Relaxed structures: C2/c Bi2Se3O10(11-1) on Fm-3m SnTe(100)

2 cells of Bi2Se3O10(11-1) on 8 of SnTe(100), with [1-10] along [011]; the film is strained by +4.5% and −3.6% in the plane and +0.7% along its normal. The learned potential PET-MAD placed the film on the substrate, for up to three pairs of terminations. DFT then relaxed up to 6 Å on each side of the interface, with the rest of the substrate held and the rest of the film rigid, and the same atoms of each slab alone.

The interface (32 Bi, 160 O, 48 Se, 56 Sn and 56 Te atoms), relaxed in r2SCAN+rVV10:
352
Lattice="-8.9622 0 0 -4.4811 -17.9243 0 0 0 57.6" pbc="T T F"
Te -11.213 -15.692 6.755
Te -6.732 -15.692 6.755
Te -11.213 -11.211 6.755
Te -6.732 -11.211 6.755
Te -6.732 -6.73 6.755
Te -2.251 -6.73 6.755
Te -6.732 -2.249 6.755
Te -2.251 -2.249 6.755
Sn -8.962 -17.905 6.859
Sn -4.481 -17.905 6.859
Sn -8.962 -13.424 6.859
Sn -4.481 -13.424 6.859
Sn -8.962 -8.942 6.859
Sn -4.481 -8.942 6.859
Sn -8.962 -4.461 6.859
Sn -4.481 -4.461 6.859
Sn -11.211 -15.68 9.777
Sn -6.73 -15.68 9.777
Te -8.978 -13.452 9.842
Te -4.497 -13.452 9.842
Sn -11.211 -11.199 9.777
Sn -6.73 -11.199 9.777
Te -8.978 -8.971 9.842
Te -4.497 -8.971 9.842
Sn -6.73 -6.718 9.777
Sn -2.249 -6.718 9.777
Te -8.978 -4.49 9.842
Te -4.497 -4.49 9.842
Sn -6.73 -2.237 9.777
Sn -2.249 -2.237 9.777
Te -4.497 -0.009 9.842
Te -0.016 -0.009 9.842
Te -11.203 -15.684 13.076
Te -6.722 -15.684 13.076
Sn -8.962 -13.443 13.076
Sn -4.481 -13.443 13.076
Te -11.203 -11.203 13.076
Te -6.722 -11.203 13.076
Sn -8.962 -8.962 13.076
Sn -4.481 -8.962 13.076
Te -6.722 -6.722 13.076
Te -2.24 -6.722 13.076
Sn -8.962 -4.481 13.076
Sn -4.481 -4.481 13.076
Te -6.722 -2.24 13.076
Te -2.24 -2.24 13.076
Sn -4.481 0 13.076
Sn 0 0 13.076
Sn -11.203 -15.684 16.245
Sn -6.722 -15.684 16.245
Te -8.962 -13.443 16.245
Te -4.481 -13.443 16.245
Sn -11.203 -11.203 16.245
Sn -6.722 -11.203 16.245
Te -8.962 -8.962 16.245
Te -4.481 -8.962 16.245
Sn -6.722 -6.722 16.245
Sn -2.24 -6.722 16.245
Te -8.962 -4.481 16.245
Te -4.481 -4.481 16.245
Sn -6.722 -2.24 16.245
Sn -2.24 -2.24 16.245
Te -4.481 0 16.245
Te 0 0 16.245
Te -11.203 -15.684 19.413
Te -6.722 -15.684 19.413
Sn -8.962 -13.443 19.413
Sn -4.481 -13.443 19.413
Te -11.203 -11.203 19.413
Te -6.722 -11.203 19.413
Sn -8.962 -8.962 19.413
Sn -4.481 -8.962 19.413
Te -6.722 -6.722 19.413
Te -2.24 -6.722 19.413
Sn -8.962 -4.481 19.413
Sn -4.481 -4.481 19.413
Te -6.722 -2.24 19.413
Te -2.24 -2.24 19.413
Sn -4.481 0 19.413
Sn 0 0 19.413
Te -8.961 -13.454 22.472
Te -8.966 -4.485 22.463
Sn -11.145 -15.706 22.694
Sn -6.74 -15.733 22.699
Te -4.497 -13.468 22.673
Sn -11.193 -11.266 22.721
Sn -6.708 -11.241 22.694
Te -8.982 -8.983 22.698
Te -4.477 -8.974 22.664
Sn -6.732 -6.753 22.73
Sn -2.211 -6.758 22.722
Te -4.494 -4.493 22.711
Sn -6.721 -2.291 22.651
Sn -2.207 -2.272 22.712
Te -4.483 -0.015 22.674
Te -0.004 -0.002 22.675
Sn -8.957 -4.559 25.535
Sn -4.488 -13.668 25.623
Sn -8.866 -13.485 25.594
Sn -4.441 -9.039 25.635
Te -11.184 -15.698 25.726
Te -6.706 -11.204 25.723
Sn -8.913 -9.114 25.697
Te -6.747 -6.737 25.72
Sn -4.363 -4.585 25.674
Te -2.246 -2.273 25.719
Te -6.737 -2.232 25.716
Sn -4.423 -0.159 25.673
Sn -8.885 -0.069 25.661
Te -6.74 -15.729 25.834
Te -11.213 -11.247 25.788
Te -2.241 -6.713 25.79
O -8.833 -13.197 27.839
O -8.861 -3.925 27.753
O -6.16 -13.493 28.597
O -3.85 -15.035 28.925
Se -7.731 -13.331 29.045
Bi -5.937 -3.695 28.973
O -4.488 -1.931 29.015
Bi -3.619 -12.663 29.063
O -6.393 -6.169 29.079
O -7.92 -17.51 29.266
Se -9.403 -4.132 29.285
Se -4.758 -6.611 29.361
Se -11.255 -15.424 29.512
O -9.983 -8.636 29.471
O -9.865 -5.702 29.539
O -10.969 -11.09 29.567
O -4.223 -4.999 29.646
O -1.697 -3.148 29.666
Bi -6.352 -16.222 29.935
O -8.124 -14.714 29.896
O -7.874 -12.033 30.044
O -10.973 -13.784 30.052
O -7.27 -9.385 30.119
Se -4.485 -0.653 30.137
Bi -8.361 -7.38 30.227
O -8.081 -3.728 30.206
O -0.744 -0.248 30.193
Se -11.066 -9.605 30.394
O -11.597 -16.347 30.894
O -4.791 -7.389 30.87
O -4.364 -12.089 31.013
O -5.751 -3.055 31.054
O -3.466 -1.165 31.412
Se -6.476 -9.818 31.529
Se -8.808 -0.84 31.479
O -10.132 -10.038 31.766
Bi -2.675 -3.172 31.822
Bi -9.32 -12.118 31.851
O -7.27 -16.312 32.039
O -4.486 -14.507 32.028
O -6.583 -5.447 31.976
O -9.663 -7.376 32.074
O -0.9 -1.905 32.303
O -9.67 -14.996 32.45
O -7.552 -10.813 32.41
Se -6.468 -3.809 32.418
Se -4.459 -12.883 32.538
O -6.864 -8.37 32.468
O -2.995 -5.964 32.473
O -4.535 -17.484 32.641
O -7.404 -13.658 32.637
O -9.659 -4.709 32.579
Se -8.105 -15.115 32.899
O -3.9 -9.066 32.883
Se -10.392 -6.13 32.922
O -6.116 -0.114 32.879
Bi -11.973 -15.906 33.038
Bi -5.227 -6.911 33.021
O -11.767 -12.76 33.113
O -4.921 -3.851 33.236
O -9.191 -11.879 34.151
O -2.469 -2.916 34.151
Bi -6.627 -17.744 34.327
Bi -8.868 -8.782 34.327
Se -3.731 -9.559 34.443
Se -5.971 -0.597 34.443
O -7.963 -15.621 34.467
O -10.203 -6.658 34.467
O -5.022 -16.23 34.834
O -4.449 -11.001 34.766
O -7.262 -7.268 34.834
O -6.69 -2.039 34.766
Se -7.617 -11.858 34.918
O -11.132 -9.748 34.92
Se -0.895 -2.896 34.918
O -4.41 -0.786 34.92
O -4.322 -13.811 35.002
O -6.562 -4.848 35.002
O -11.189 -17.326 35.306
O -4.468 -8.364 35.306
Bi -11.524 -12.471 35.433
O -7.507 -10.228 35.382
Bi -4.802 -3.509 35.433
O -0.786 -1.266 35.382
O -10.647 -14.538 35.55
O -3.925 -5.576 35.55
Se -5.334 -14.86 35.884
Se -7.574 -5.898 35.884
O -6.982 -17.206 36.442
O -8.079 -12.617 36.36
O -9.223 -8.244 36.442
O -1.358 -3.655 36.36
Se -9.731 -14.966 36.916
Se -3.009 -6.004 36.916
O -4.412 -15.287 37.246
O -6.653 -6.324 37.246
Bi -12.498 -17.355 37.366
O -9.795 -10.634 37.421
Bi -5.777 -8.392 37.366
O -3.073 -1.671 37.421
O -3.882 -12.502 37.485
O -6.123 -3.539 37.485
O -10.746 -16.012 37.799
O -4.024 -7.05 37.799
O -6.175 -11.11 37.88
Se -9.687 -9.003 37.884
O -8.415 -2.148 37.88
Se -2.965 -0.041 37.884
O -10.043 -13.596 37.964
O -3.892 -9.865 38.026
O -3.321 -4.634 37.964
O -6.133 -0.903 38.026
O -7.094 -14.206 38.326
O -9.335 -5.244 38.326
Se -4.612 -11.305 38.351
Se -6.853 -2.343 38.351
Bi -8.439 -12.082 38.477
Bi -1.717 -3.12 38.477
O -8.11 -8.981 38.648
O -1.388 -0.018 38.648
O -12.408 -16.978 39.613
O -5.687 -8.015 39.613
Bi -12.085 -13.881 39.789
Bi -5.364 -4.919 39.789
Se -6.949 -14.658 39.905
O -4.459 -11.758 39.929
Se -9.189 -5.696 39.905
O -6.699 -2.795 39.929
O -7.667 -16.1 40.228
O -9.907 -7.138 40.228
O -10.48 -12.367 40.296
O -3.758 -3.405 40.296
Se -10.834 -16.957 40.38
O -5.387 -14.847 40.382
Se -4.113 -7.995 40.38
O -7.628 -5.885 40.382
O -9.78 -9.948 40.464
O -3.058 -0.985 40.464
O -10.725 -15.328 40.844
O -7.685 -13.463 40.768
O -4.003 -6.365 40.844
O -9.926 -4.501 40.768
Bi -5.779 -17.57 40.895
Bi -8.02 -8.608 40.895
O -7.142 -10.675 41.012
O -9.383 -1.712 41.012
Se -10.792 -10.997 41.346
Se -4.07 -2.035 41.346
O -11.297 -17.716 41.822
O -4.575 -8.754 41.822
O -3.478 -13.343 41.904
O -5.719 -4.381 41.904
Se -6.227 -11.103 42.378
Se -8.467 -2.141 42.378
O -9.871 -11.424 42.708
O -3.149 -2.461 42.708
Bi -8.994 -13.491 42.828
Bi -2.273 -4.529 42.828
O -7.1 -17.601 42.947
O -4.051 -15.733 42.883
O -9.34 -8.639 42.947
O -6.291 -6.771 42.883
O -9.392 -16.209 43.342
Se -3.942 -14.102 43.346
O -7.242 -12.149 43.261
O -2.671 -7.247 43.342
Se -6.183 -5.14 43.346
O -9.482 -3.187 43.261
O -6.539 -9.733 43.425
O -8.779 -0.771 43.425
O -7.11 -14.964 43.488
O -9.35 -6.002 43.488
Se -7.83 -16.404 43.813
O -3.59 -10.343 43.788
Se -10.07 -7.442 43.813
O -5.831 -1.381 43.788
Bi -11.657 -17.181 43.94
Bi -4.935 -8.219 43.94
O -11.328 -14.08 44.11
O -4.606 -5.118 44.11
O -8.753 -13.183 45.143
O -2.031 -4.221 45.143
Bi -8.562 -10.087 45.187
Bi -1.841 -1.125 45.187
Se -3.449 -10.884 45.337
Se -5.689 -1.922 45.337
O -7.678 -16.912 45.37
O -9.919 -7.949 45.37
O -4.805 -17.496 45.592
O -4.183 -12.318 45.635
O -7.045 -8.534 45.592
O -6.423 -3.356 45.635
Se -7.104 -13.076 45.712
Se -9.345 -4.114 45.712
O -10.856 -11.012 45.81
O -4.134 -2.05 45.81
O -3.973 -15.161 45.888
O -6.213 -6.199 45.888
O -7.066 -11.458 46.24
O -4.261 -9.678 46.202
O -9.307 -2.496 46.24
O -6.501 -0.715 46.202
Bi -11.233 -13.841 46.474
Bi -4.511 -4.879 46.474
O -10.322 -15.875 46.559
O -3.6 -6.913 46.559
Se -4.986 -16.227 46.769
Se -7.227 -7.264 46.769
O -7.214 -13.895 47.226
O -9.454 -4.933 47.226
O -8.944 -9.642 47.343
O -2.222 -0.679 47.343
Se -9.323 -16.374 47.856
Se -2.601 -7.412 47.856
O -12.981 -16.823 48.001
O -6.26 -7.861 48.001
O -9.536 -12.221 48.148
O -2.814 -3.258 48.148
Bi -5.17 -9.82 48.223
Bi -7.411 -0.858 48.223
O -3.639 -13.967 48.342
O -5.88 -5.005 48.342
O -3.395 -11.302 48.56
O -5.635 -2.34 48.56
Se -9.351 -10.569 48.699
Se -2.63 -1.606 48.699
O -10.329 -17.43 48.787
O -9.376 -14.98 48.822
O -3.607 -8.468 48.787
O -2.655 -6.018 48.822
Bi -7.864 -13.252 49.155
Bi -1.143 -4.29 49.155
Se -3.911 -12.687 49.37
O -7.831 -10.887 49.399
Se -6.152 -3.724 49.37
O -1.11 -1.925 49.399
O -5.563 -12.445 49.457
O -7.804 -3.483 49.457
O -12.169 -12.858 50.796
O -5.448 -3.896 50.796

The strained slab of C2/c Bi2Se3O10(11-1) alone (32 Bi, 160 O and 48 Se atoms), relaxed in r2SCAN+rVV10:
240
Lattice="-8.9622 0 0 -4.4811 -17.9243 0 0 0 38.4" pbc="T T F"
O -9.181 -3.84 7.535
O -8.36 -13.2 7.574
O -12.661 -15.05 8.917
O -5.979 -13.55 8.892
Se -7.63 -13.326 8.989
O -6.26 -6.106 9.009
Se -9.547 -4.131 9.067
Bi -3.692 -12.724 9.18
Bi -6.034 -3.658 9.195
O -4.639 -1.817 9.236
O -7.829 -17.504 9.435
O -10.055 -5.702 9.354
O -11.131 -10.975 9.487
O -10.091 -8.556 9.53
Se -4.673 -6.473 9.52
Se -11.154 -15.392 9.638
O -1.737 -3.127 9.694
O -8.114 -14.705 9.833
O -7.905 -12.036 9.997
O -4.32 -4.849 10.006
O -8.182 -3.926 10.031
Bi -6.33 -16.16 10.131
O -10.969 -13.746 10.196
Bi -8.525 -7.253 10.197
O -7.452 -9.26 10.256
Se -4.464 -0.549 10.334
O -0.748 -0.238 10.287
Se -11.14 -9.584 10.447
O -4.88 -7.369 10.947
O -11.602 -16.327 10.982
O -4.344 -12.096 11.108
O -6.063 -2.974 11.211
Se -8.783 -0.836 11.538
Se -6.533 -9.769 11.558
O -3.476 -1.187 11.586
O -10.16 -10.099 11.757
Bi -2.62 -3.183 11.842
Bi -9.266 -12.129 11.862
O -7.303 -16.328 12.132
O -4.504 -14.524 12.102
O -9.626 -7.375 12.13
O -6.644 -5.466 12.055
O -7.541 -10.835 12.448
O -0.836 -1.95 12.351
O -9.672 -14.99 12.525
O -2.979 -6.007 12.525
Se -4.461 -12.902 12.63
O -6.828 -8.428 12.645
O -9.644 -4.732 12.65
Se -6.569 -3.856 12.598
O -4.535 -17.495 12.724
O -7.381 -13.681 12.696
Se -8.116 -15.113 12.99
O -3.897 -9.078 12.96
Se -10.385 -6.146 12.997
O -6.119 -0.114 12.961
Bi -11.982 -15.919 13.132
Bi -5.25 -6.922 13.109
O -11.775 -12.801 13.198
O -4.965 -3.871 13.294
O -9.191 -11.896 14.227
O -2.469 -2.934 14.227
Bi -6.627 -17.762 14.403
Bi -8.867 -8.8 14.403
O -7.963 -15.638 14.543
Se -3.731 -9.577 14.518
O -10.203 -6.676 14.543
Se -5.971 -0.615 14.518
O -4.449 -11.018 14.842
O -6.69 -2.056 14.842
O -5.022 -16.247 14.91
O -7.262 -7.285 14.91
Se -7.617 -11.876 14.994
O -11.132 -9.766 14.995
Se -0.895 -2.914 14.994
O -4.41 -0.803 14.995
O -4.322 -13.828 15.077
O -6.562 -4.866 15.077
O -11.189 -17.344 15.382
O -4.468 -8.382 15.382
Bi -11.524 -12.489 15.508
O -7.507 -10.246 15.458
Bi -4.802 -3.527 15.508
O -0.786 -1.284 15.458
O -10.646 -14.555 15.625
O -3.925 -5.593 15.625
Se -5.333 -14.878 15.96
Se -7.574 -5.916 15.96
O -8.079 -12.635 16.436
O -1.358 -3.672 16.436
O -6.982 -17.224 16.518
O -9.223 -8.261 16.518
Se -9.731 -14.983 16.992
Se -3.009 -6.021 16.992
O -4.412 -15.304 17.321
O -6.653 -6.342 17.321
Bi -12.498 -17.372 17.442
Bi -5.777 -8.41 17.442
O -9.795 -10.651 17.496
O -3.073 -1.689 17.496
O -3.882 -12.519 17.561
O -6.123 -3.557 17.561
O -10.746 -16.03 17.875
O -4.024 -7.067 17.875
O -10.043 -13.613 18.039
O -6.175 -11.128 17.956
Se -9.687 -9.021 17.96
O -3.321 -4.651 18.039
O -8.415 -2.166 17.956
Se -2.965 -0.059 17.96
O -3.892 -9.882 18.101
O -6.133 -0.92 18.101
O -7.094 -14.224 18.401
Se -4.612 -11.322 18.426
O -9.335 -5.261 18.401
Se -6.853 -2.36 18.426
Bi -8.439 -12.099 18.553
Bi -1.717 -3.137 18.553
O -8.11 -8.998 18.724
O -1.388 -0.036 18.724
O -12.408 -16.995 19.689
O -5.687 -8.033 19.689
Bi -12.085 -13.899 19.865
Bi -5.364 -4.937 19.865
Se -6.948 -14.676 19.981
O -4.459 -11.775 20.005
Se -9.189 -5.714 19.981
O -6.699 -2.813 20.005
O -7.667 -16.118 20.304
O -9.907 -7.155 20.304
O -10.48 -12.384 20.372
O -3.758 -3.422 20.372
Se -10.834 -16.975 20.456
O -5.387 -14.865 20.457
O -9.78 -9.965 20.539
Se -4.113 -8.013 20.456
O -7.628 -5.903 20.457
O -3.058 -1.003 20.539
O -7.685 -13.481 20.844
O -9.926 -4.519 20.844
O -10.725 -15.345 20.92
O -4.003 -6.383 20.92
Bi -5.779 -17.588 20.97
Bi -8.02 -8.626 20.97
O -7.142 -10.692 21.087
O -9.383 -1.73 21.087
Se -10.792 -11.015 21.422
Se -4.07 -2.053 21.422
O -11.297 -17.734 21.898
O -4.575 -8.771 21.898
O -3.478 -13.361 21.98
O -5.718 -4.398 21.98
Se -6.227 -11.12 22.454
Se -8.467 -2.158 22.454
O -9.871 -11.441 22.783
O -3.149 -2.479 22.783
Bi -8.994 -13.509 22.904
Bi -2.272 -4.547 22.904
O -7.1 -17.618 23.023
O -4.05 -15.75 22.958
O -9.34 -8.656 23.023
O -6.291 -6.788 22.958
O -7.241 -12.167 23.337
O -9.482 -3.204 23.337
O -9.392 -16.227 23.418
Se -3.942 -14.12 23.422
O -2.671 -7.265 23.418
Se -6.183 -5.158 23.422
O -6.539 -9.75 23.501
O -8.779 -0.788 23.501
O -7.11 -14.981 23.563
O -9.35 -6.019 23.563
Se -7.83 -16.422 23.888
O -3.59 -10.361 23.863
Se -10.07 -7.459 23.888
O -5.831 -1.399 23.863
Bi -11.656 -17.198 24.015
Bi -4.935 -8.236 24.015
O -11.328 -14.097 24.186
O -4.606 -5.135 24.186
O -8.753 -13.201 25.219
O -2.031 -4.239 25.219
Bi -8.562 -10.104 25.263
Bi -1.84 -1.142 25.263
O -7.678 -16.929 25.445
Se -3.449 -10.902 25.412
O -9.918 -7.967 25.445
Se -5.689 -1.94 25.412
O -4.804 -17.513 25.668
O -4.183 -12.336 25.71
O -7.045 -8.551 25.668
O -6.423 -3.373 25.71
Se -7.104 -13.094 25.788
Se -9.345 -4.131 25.788
O -10.856 -11.03 25.886
O -4.134 -2.068 25.886
O -3.973 -15.178 25.963
O -6.213 -6.216 25.963
O -7.066 -11.475 26.316
O -4.261 -9.695 26.278
O -9.306 -2.513 26.316
O -6.501 -0.733 26.278
Bi -11.233 -13.859 26.55
Bi -4.511 -4.897 26.55
O -10.322 -15.893 26.635
O -3.6 -6.931 26.635
Se -4.986 -16.244 26.845
Se -7.227 -7.282 26.845
O -7.214 -13.913 27.302
O -9.454 -4.951 27.302
O -8.944 -9.659 27.419
O -2.222 -0.697 27.419
Se -9.322 -16.392 27.932
Se -2.601 -7.429 27.932
O -12.981 -16.84 28.077
O -6.259 -7.878 28.077
O -9.536 -12.238 28.223
O -2.814 -3.276 28.223
Bi -5.17 -9.837 28.299
Bi -7.411 -0.875 28.299
O -3.639 -13.985 28.418
O -5.88 -5.023 28.418
O -3.395 -11.32 28.636
O -5.635 -2.358 28.636
Se -9.351 -10.586 28.774
Se -2.63 -1.624 28.774
O -10.329 -17.447 28.863
O -9.376 -14.998 28.897
O -3.607 -8.485 28.863
O -2.655 -6.035 28.897
Bi -7.864 -13.27 29.23
Bi -1.143 -4.308 29.23
Se -3.911 -12.704 29.446
Se -6.152 -3.742 29.446
O -5.563 -12.463 29.532
O -7.831 -10.905 29.475
O -7.803 -3.5 29.532
O -1.11 -1.943 29.475
O -12.169 -12.876 30.871
O -5.447 -3.914 30.871
